Relaxed surfaces of Zr (Fm-3m)

Miller indices refer to the conventional cell with roughly a = 4.5 Å. A slab's termination, or an adsorbate's site, needn't be the most stable one. Unless it was free, the lattice is the bulk crystal's, which may come from another functional.

A (100) slab (Zr7), relaxed in r2SCAN:
7
Lattice="3.2071 0 0 0 3.2071 0 0 0 28.6068" pbc="T T F"
Zr 0 0 7.629
Zr 1.604 1.604 9.731
Zr 0 0 12.04
Zr 1.604 1.604 14.303
Zr 0 0 16.567
Zr 1.604 1.604 18.876
Zr 0 0 20.978

A (221) slab (Zr21), relaxed in r2SCAN:
21
Lattice="3.2071 0 0 0 9.6214 0 0 0 30.1186" pbc="T T F"
Zr 0 9.4 7.787
Zr 1.604 2.413 8.329
Zr 0 5.582 8.969
Zr 1.604 8.033 9.948
Zr 0 1.105 10.589
Zr 1.604 3.86 11.021
Zr 0 6.343 12.119
Zr 1.604 9.103 12.856
Zr 0 2.229 13.443
Zr 1.604 4.754 14.366
Zr 0 7.483 15.059
Zr 1.604 0.591 15.753
Zr 0 3.116 16.675
Zr 1.604 5.863 17.262
Zr 0 8.623 18
Zr 1.604 1.485 19.097
Zr 0 4.24 19.53
Zr 1.604 6.934 20.171
Zr 0 9.384 21.149
Zr 1.604 2.932 21.79
Zr 0 5.566 22.332

A (531) slab (Zr40), relaxed in r2SCAN:
40
Lattice="7.1714 0 0 0 8.4853 0 0 0 30.3331" pbc="T T F"
Zr 7.105 8.469 7.816
Zr 6.39 2.838 8.379
Zr 2.791 7.267 8.447
Zr 2.147 1.758 8.952
Zr 5.798 6.135 9.218
Zr 4.92 0.574 9.806
Zr 1.375 4.838 9.877
Zr 4.369 3.622 10.53
Zr 0.761 7.871 10.637
Zr 0.041 2.381 11.256
Zr 3.589 6.611 11.346
Zr 2.842 1.253 12.04
Zr 6.473 5.44 12.153
Zr 5.714 8.471 12.836
Zr 2.165 4.251 12.857
Zr 5.033 3.026 13.595
Zr 1.458 7.281 13.659
Zr 0.706 1.833 14.392
Zr 4.308 6.038 14.468
Zr 3.568 0.634 15.151
Zr 0.018 4.821 15.182
Zr 2.88 3.621 15.941
Zr 6.449 7.902 15.865
Zr 5.725 2.429 16.738
Zr 2.128 6.659 16.674
Zr 1.42 1.204 17.476
Zr 5.044 5.469 17.497
Zr 4.284 0.015 18.18
Zr 0.743 4.202 18.293
Zr 7.168 7.329 18.987
Zr 3.545 3.074 19.077
Zr 2.825 6.069 19.696
Zr 6.388 1.833 19.803
Zr 2.21 0.617 20.456
Zr 5.838 4.881 20.527
Zr 4.959 7.805 21.115
Zr 1.439 3.697 21.381
Zr 0.795 6.673 21.886
Zr 4.367 2.617 21.954
Zr 3.652 5.471 22.517

A (331) slab (Zr15), relaxed in r2SCAN:
15
Lattice="3.2071 0 0 1.6036 6.9898 0 0 0 29.5675" pbc="T T F"
Zr 1.604 6.915 7.692
Zr 1.604 2.458 8.581
Zr 3.207 5.206 9.627
Zr 3.207 0.764 10.664
Zr 1.604 3.31 11.622
Zr 3.207 5.899 12.713
Zr 3.207 1.487 13.747
Zr 1.604 4.047 14.784
Zr 3.207 6.607 15.821
Zr 3.207 2.195 16.855
Zr 1.604 4.784 17.945
Zr 1.604 0.339 18.903
Zr 3.207 2.888 19.94
Zr 1.604 5.636 20.986
Zr 1.604 1.178 21.876

A (211) slab (Zr17), relaxed in r2SCAN:
17
Lattice="3.2071 0 0 0 7.8559 0 0 0 29.8132" pbc="T T F"
Zr 0 7.803 7.796
Zr 1.604 5.333 8.368
Zr 0 2.493 9.453
Zr 1.604 7.802 10.413
Zr 0 5.155 11.007
Zr 1.604 2.592 12.128
Zr 0 0.002 13.182
Zr 1.604 5.224 13.884
Zr 0 2.619 14.907
Zr 1.604 0.013 15.93
Zr 0 5.236 16.631
Zr 1.604 2.646 17.685
Zr 0 0.082 18.806
Zr 1.604 5.291 19.4
Zr 0 2.744 20.36
Zr 1.604 7.76 21.445
Zr 0 5.29 22.017

A (511) slab (Zr18), relaxed in r2SCAN:
18
Lattice="3.2071 0 0 -1.6036 8.3324 0 0 0 29.8389" pbc="T T F"
Zr 0 0.069 7.73
Zr 0 3.005 8.522
Zr 0 6.221 9.208
Zr 1.604 0.934 10.202
Zr 1.604 4.006 10.928
Zr 1.604 7.048 11.806
Zr 0 1.885 12.784
Zr 0 4.917 13.63
Zr 0 8.013 14.428
Zr 1.604 2.788 15.411
Zr 1.604 5.884 16.209
Zr 0 0.584 17.055
Zr 0 3.753 18.033
Zr 0 6.795 18.911
Zr 1.604 1.534 19.637
Zr 1.604 4.581 20.631
Zr 1.604 7.797 21.317
Zr 0 2.399 22.109

A (110) slab (Zr10), relaxed in r2SCAN:
10
Lattice="3.2071 0 0 0 4.5356 0 0 0 29.4322" pbc="T T F"
Zr 0 0 7.65
Zr 1.604 2.268 9.091
Zr 0 0 10.717
Zr 1.604 2.268 12.323
Zr 0 0 13.92
Zr 1.604 2.268 15.512
Zr 0 0 17.109
Zr 1.604 2.268 18.715
Zr 0 0 20.341
Zr 1.604 2.268 21.783

A (221) slab (Zr42), relaxed in r2SCAN:
42
Lattice="3.2071 0 0 0 19.2429 0 0 0 30.8746" pbc="T T F"
Zr 0 19.024 7.77
Zr 1.604 2.355 8.38
Zr 1.604 12.248 8.464
Zr 0 14.927 9.04
Zr 0 5.402 9.051
Zr 1.604 8.064 9.78
Zr 1.604 17.648 9.897
Zr 0 1.036 10.645
Zr 0 10.785 10.577
Zr 1.604 3.78 11.118
Zr 1.604 13.466 11.283
Zr 0 6.438 11.96
Zr 0 16.034 12.085
Zr 1.604 9.047 12.763
Zr 1.604 18.707 12.901
Zr 0 2.196 13.528
Zr 0 11.792 13.512
Zr 1.604 4.823 14.267
Zr 1.604 14.445 14.334
Zr 0 7.453 15.052
Zr 0 17.098 15.128
Zr 1.604 10.163 15.747
Zr 1.604 0.565 15.823
Zr 0 12.816 16.54
Zr 0 3.195 16.607
Zr 1.604 5.822 17.347
Zr 1.604 15.469 17.363
Zr 0 8.554 17.973
Zr 0 18.214 18.111
Zr 1.604 11.227 18.79
Zr 1.604 1.58 18.915
Zr 0 13.795 19.592
Zr 0 4.238 19.757
Zr 1.604 6.981 20.229
Zr 1.604 16.476 20.297
Zr 0 9.613 20.977
Zr 0 19.197 21.094
Zr 1.604 2.616 21.823
Zr 1.604 12.333 21.834
Zr 0 15.012 22.41
Zr 0 5.663 22.494
Zr 1.604 8.236 23.104
